Relaxed structures: Fm-3m CsF(110) on Imma Zn2SnO4(010) [spinel (110)]

2 cells of CsF(110) on 1 of Zn2SnO4(010), with [001] along [100]; the film is strained by +2.9% and +0.6% in the plane and −1.9% along its normal. The learned potential PET-MAD placed the film on the substrate, for up to three pairs of terminations. DFT then relaxed up to 6 Å on each side of the interface, with the rest of the substrate held and the rest of the film rigid, and the same atoms of each slab alone.

The interface (18 Cs, 18 F, 64 O, 16 Sn and 32 Zn atoms), relaxed in r2SCAN+rVV10:
148
Lattice="5.9844 0 0 0 8.6596 0 0 0 56" pbc="T T F"
O 1.538 4.571 7.139
O 4.448 4.571 7.137
O 1.453 8.418 7.138
O 4.529 8.416 7.139
Zn 1.496 6.496 7.376
Zn 4.489 6.494 7.374
Zn 2.992 0.754 7.569
Zn 0.001 3.574 7.569
Sn 0 0.033 8.529
Sn 2.994 4.294 8.529
O 5.983 2.065 8.715
O 2.991 2.263 8.716
O 2.993 6.356 8.688
O 0.001 6.633 8.688
O 1.391 0.06 10.176
O 4.593 0.06 10.175
Zn 1.496 2.165 10.229
Zn 4.488 2.165 10.229
O 1.601 4.268 10.176
O 4.385 4.269 10.177
Zn 0 5.482 10.263
Zn 2.993 7.506 10.262
Sn 0 0 11.735
O 5.983 2.042 11.655
O 2.991 2.287 11.656
Sn 2.992 4.33 11.735
O 2.992 6.368 11.841
O 0 6.622 11.841
Zn 2.992 1.222 13.294
Zn 0 3.108 13.294
O 1.593 4.335 13.294
O 4.391 4.335 13.294
Zn 1.496 6.495 13.294
Zn 4.488 6.495 13.294
O 1.399 8.654 13.294
O 4.585 8.654 13.294
O 2.992 6.368 14.748
O 0 6.622 14.748
Sn 0 0 14.853
Sn 2.992 4.33 14.853
O 0 2.038 14.959
O 2.992 2.292 14.959
O 1.399 0.006 16.412
O 4.585 0.006 16.412
Zn 1.496 2.165 16.412
Zn 4.488 2.165 16.412
O 1.593 4.324 16.412
O 4.391 4.324 16.412
Zn 0 5.552 16.412
Zn 2.992 7.438 16.412
O 0 2.038 17.866
O 2.992 2.292 17.866
Sn 0 0 17.971
Sn 2.992 4.33 17.971
O 2.992 6.368 18.077
O 0 6.622 18.077
Zn 2.992 1.222 19.53
Zn 0 3.108 19.53
O 1.593 4.335 19.53
O 4.391 4.335 19.53
Zn 1.496 6.495 19.53
Zn 4.488 6.495 19.53
O 1.399 8.654 19.53
O 4.585 8.654 19.53
O 2.992 6.368 20.983
O 0 6.622 20.983
Sn 0 0 21.089
Sn 2.992 4.33 21.089
O 0 2.038 21.195
O 2.992 2.292 21.195
O 1.399 0.006 22.648
O 4.585 0.006 22.648
Zn 1.496 2.165 22.648
Zn 4.488 2.165 22.648
O 1.593 4.324 22.648
O 4.391 4.324 22.648
Zn 0 5.552 22.648
Zn 2.992 7.438 22.648
O 0 2.038 24.102
O 2.992 2.292 24.102
Sn 0 0 24.207
Sn 2.992 4.33 24.207
O 2.992 6.368 24.313
O 0 6.622 24.313
Zn 4.488 6.495 25.748
O 1.4 0.019 25.759
O 4.586 0.021 25.766
Zn 2.994 1.243 25.785
Zn 5.983 3.087 25.785
O 1.592 4.311 25.758
O 4.391 4.309 25.765
Zn 1.496 6.495 25.762
O 2.997 6.308 27.171
O 5.98 6.682 27.17
Sn 0.006 0.066 27.307
Sn 2.986 4.264 27.306
O 5.978 2.077 27.503
O 2.999 2.253 27.503
O 1.447 4.347 28.795
Zn 5.856 5.603 28.783
Zn 3.121 7.386 28.784
O 1.547 8.643 28.796
O 4.307 4.386 28.916
O 4.67 8.604 28.917
Zn 1.498 2.165 29.012
Zn 4.491 2.169 29.082
Sn 2.716 4.611 30.344
Sn 0.275 8.38 30.344
O 0.021 1.709 30.428
O 2.974 2.624 30.429
O 0.024 6.472 30.524
O 2.981 6.518 30.527
Cs 3.729 0.134 32.298
Cs 5.239 4.228 32.314
F 2.142 4.452 32.331
F 0.841 8.541 32.333
Cs 1.494 2.17 34.35
Cs 1.505 6.502 34.324
F 4.482 2.17 34.404
F 4.492 6.498 34.376
F 1.593 0.029 36.36
F 1.409 4.314 36.358
Cs 4.422 4.348 36.378
Cs 4.568 8.649 36.373
Cs 1.504 2.17 38.45
F 4.497 2.17 38.45
Cs 1.504 6.5 38.45
F 4.497 6.5 38.45
F 1.504 0.005 40.515
Cs 4.497 0.005 40.515
F 1.504 4.335 40.515
Cs 4.497 4.335 40.515
Cs 1.504 2.17 42.58
F 4.497 2.17 42.58
Cs 1.504 6.5 42.58
F 4.497 6.5 42.58
F 1.494 0.008 44.608
F 1.494 4.338 44.608
Cs 4.486 0.003 44.673
Cs 4.486 4.332 44.673
Cs 1.511 2.173 46.731
Cs 1.511 6.503 46.731
F 4.494 2.168 46.892
F 4.494 6.498 46.892
F 1.502 0.012 48.598
F 1.502 4.342 48.598
Cs 4.498 0.001 48.799
Cs 4.498 4.33 48.799

The strained slab of Fm-3m CsF(110) alone (18 Cs and 18 F atoms), relaxed in r2SCAN+rVV10:
36
Lattice="5.9844 0 0 0 8.6596 0 0 0 30.24" pbc="T T F"
Cs 4.489 0 6.895
Cs 4.486 4.331 6.892
F 1.502 0.003 7.053
F 1.486 4.334 7.05
F 4.491 2.168 8.782
F 4.488 6.496 8.784
Cs 1.5 2.17 8.915
Cs 1.497 6.497 8.917
F 1.502 0.005 11.047
Cs 4.496 0.005 10.991
F 1.503 4.334 11.047
Cs 4.496 4.335 10.991
Cs 1.509 2.17 13.064
F 4.501 2.17 13.064
Cs 1.509 6.5 13.064
F 4.501 6.5 13.064
F 1.509 0.005 15.128
Cs 4.501 0.005 15.128
F 1.509 4.335 15.128
Cs 4.501 4.335 15.128
Cs 1.509 2.17 17.193
F 4.501 2.17 17.193
Cs 1.509 6.5 17.193
F 4.501 6.5 17.193
F 1.498 0.008 19.222
F 1.498 4.338 19.222
Cs 4.491 0.003 19.287
Cs 4.491 4.332 19.287
Cs 1.515 2.173 21.344
Cs 1.515 6.503 21.344
F 4.499 2.168 21.505
F 4.499 6.498 21.505
F 1.506 0.012 23.212
F 1.506 4.342 23.212
Cs 4.503 0.001 23.413
Cs 4.503 4.33 23.413

The interface (18 Cs, 18 F, 64 O, 16 Sn and 32 Zn atoms), relaxed in r2SCAN+rVV10:
148
Lattice="5.9844 0 0 0 8.6596 0 0 0 56" pbc="T T F"
O 0.005 2.157 7.079
O 2.995 2.173 7.075
O 2.994 6.004 7.169
O 0.005 6.984 7.173
Sn 0.003 0.271 7.317
Sn 2.993 4.059 7.315
Zn 1.502 6.497 8.555
Zn 4.493 6.492 8.554
O 1.439 0.024 8.793
O 4.549 0.022 8.79
Zn 2.995 1.258 8.808
Zn 0.001 3.07 8.812
O 1.557 4.306 8.791
O 4.429 4.306 8.792
O 2.991 6.412 10.108
O 5.983 6.577 10.108
Sn 2.993 4.396 10.332
Sn 0 8.593 10.331
O 0 1.984 10.446
O 2.993 2.345 10.443
Zn 0.001 5.582 11.831
Zn 2.993 7.408 11.832
Zn 1.499 2.163 11.861
Zn 4.491 2.166 11.863
O 1.59 4.351 11.872
O 4.395 4.352 11.872
O 1.402 8.638 11.872
O 4.583 8.639 11.871
O 0 2.038 13.314
O 2.992 2.292 13.314
Sn 0 0 13.42
Sn 2.992 4.33 13.42
O 2.992 6.368 13.525
O 0 6.622 13.525
Zn 2.992 1.222 14.979
Zn 0 3.108 14.979
O 1.593 4.335 14.979
O 4.391 4.335 14.979
Zn 1.496 6.495 14.979
Zn 4.488 6.495 14.979
O 1.399 8.654 14.979
O 4.585 8.654 14.979
O 2.992 6.368 16.432
O 0 6.622 16.432
Sn 0 0 16.538
Sn 2.992 4.33 16.538
O 0 2.038 16.643
O 2.992 2.292 16.643
O 1.399 0.006 18.097
O 4.585 0.006 18.097
Zn 1.496 2.165 18.097
Zn 4.488 2.165 18.097
O 1.593 4.324 18.097
O 4.391 4.324 18.097
Zn 0 5.552 18.097
Zn 2.992 7.438 18.097
O 0 2.038 19.55
O 2.992 2.292 19.55
Sn 0 0 19.656
Sn 2.992 4.33 19.656
O 2.992 6.368 19.761
O 0 6.622 19.761
Zn 2.992 1.222 21.215
Zn 0 3.108 21.215
O 1.593 4.335 21.215
O 4.391 4.335 21.215
Zn 1.496 6.495 21.215
Zn 4.488 6.495 21.215
O 1.399 8.654 21.215
O 4.585 8.654 21.215
O 2.992 6.368 22.668
O 0 6.622 22.668
Sn 0 0 22.774
Sn 2.992 4.33 22.774
O 0 2.038 22.879
O 2.992 2.292 22.879
O 1.399 0.006 24.333
O 4.585 0.006 24.333
Zn 1.496 2.165 24.333
Zn 4.488 2.165 24.333
O 1.593 4.324 24.333
O 4.391 4.324 24.333
Zn 0 5.552 24.333
Zn 2.992 7.438 24.333
O 0 2.03 25.761
O 2.992 2.304 25.771
Sn 0 0.001 25.913
Sn 2.993 4.34 25.893
O 2.993 6.372 25.98
O 0 6.622 25.986
Zn 0.001 3.193 27.333
Zn 2.993 1.207 27.376
O 1.608 4.372 27.449
O 4.377 4.372 27.45
Zn 1.482 6.48 27.411
Zn 4.504 6.479 27.412
O 1.403 8.611 27.475
O 4.584 8.612 27.476
O 0.003 2.018 28.887
O 2.993 6.393 28.877
O 0.001 6.605 28.927
O 2.991 2.287 29.026
Sn 2.992 4.352 29.078
Sn 0.003 8.618 29.12
Zn 2.994 8.067 29.762
Zn 1.367 2.248 30.273
Zn 4.617 2.248 30.264
Zn 0 5.293 30.374
O 1.472 0.239 30.503
O 4.517 0.242 30.501
O 1.575 4.179 30.515
O 4.411 4.177 30.513
F 0.007 2.196 32.033
F 0 6.137 32.189
Cs 2.995 6.105 32.398
Cs 3.006 1.848 32.833
Cs 0.013 8.375 33.979
Cs 0.01 4.106 34.302
F 3.006 8.317 34.499
F 3.001 4.068 34.555
F 0.009 1.864 36.326
F 0.022 6.258 36.39
Cs 3.014 6.235 36.482
Cs 3.003 1.86 36.559
Cs 0.02 4.048 38.497
F 3.012 4.048 38.497
Cs 0.02 8.378 38.497
F 3.012 8.378 38.497
F 0.02 1.883 40.562
Cs 3.012 1.883 40.562
F 0.02 6.213 40.562
Cs 3.012 6.213 40.562
Cs 0.02 4.048 42.627
F 3.012 4.048 42.627
Cs 0.02 8.378 42.627
F 3.012 8.378 42.627
F 0.009 1.886 44.655
Cs 3.002 1.881 44.72
F 0.009 6.216 44.655
Cs 3.002 6.21 44.72
Cs 0.026 4.051 46.778
Cs 0.026 8.381 46.778
F 3.01 4.046 46.938
F 3.01 8.376 46.938
F 0.017 1.89 48.645
F 0.017 6.22 48.645
Cs 3.013 1.879 48.846
Cs 3.013 6.208 48.846
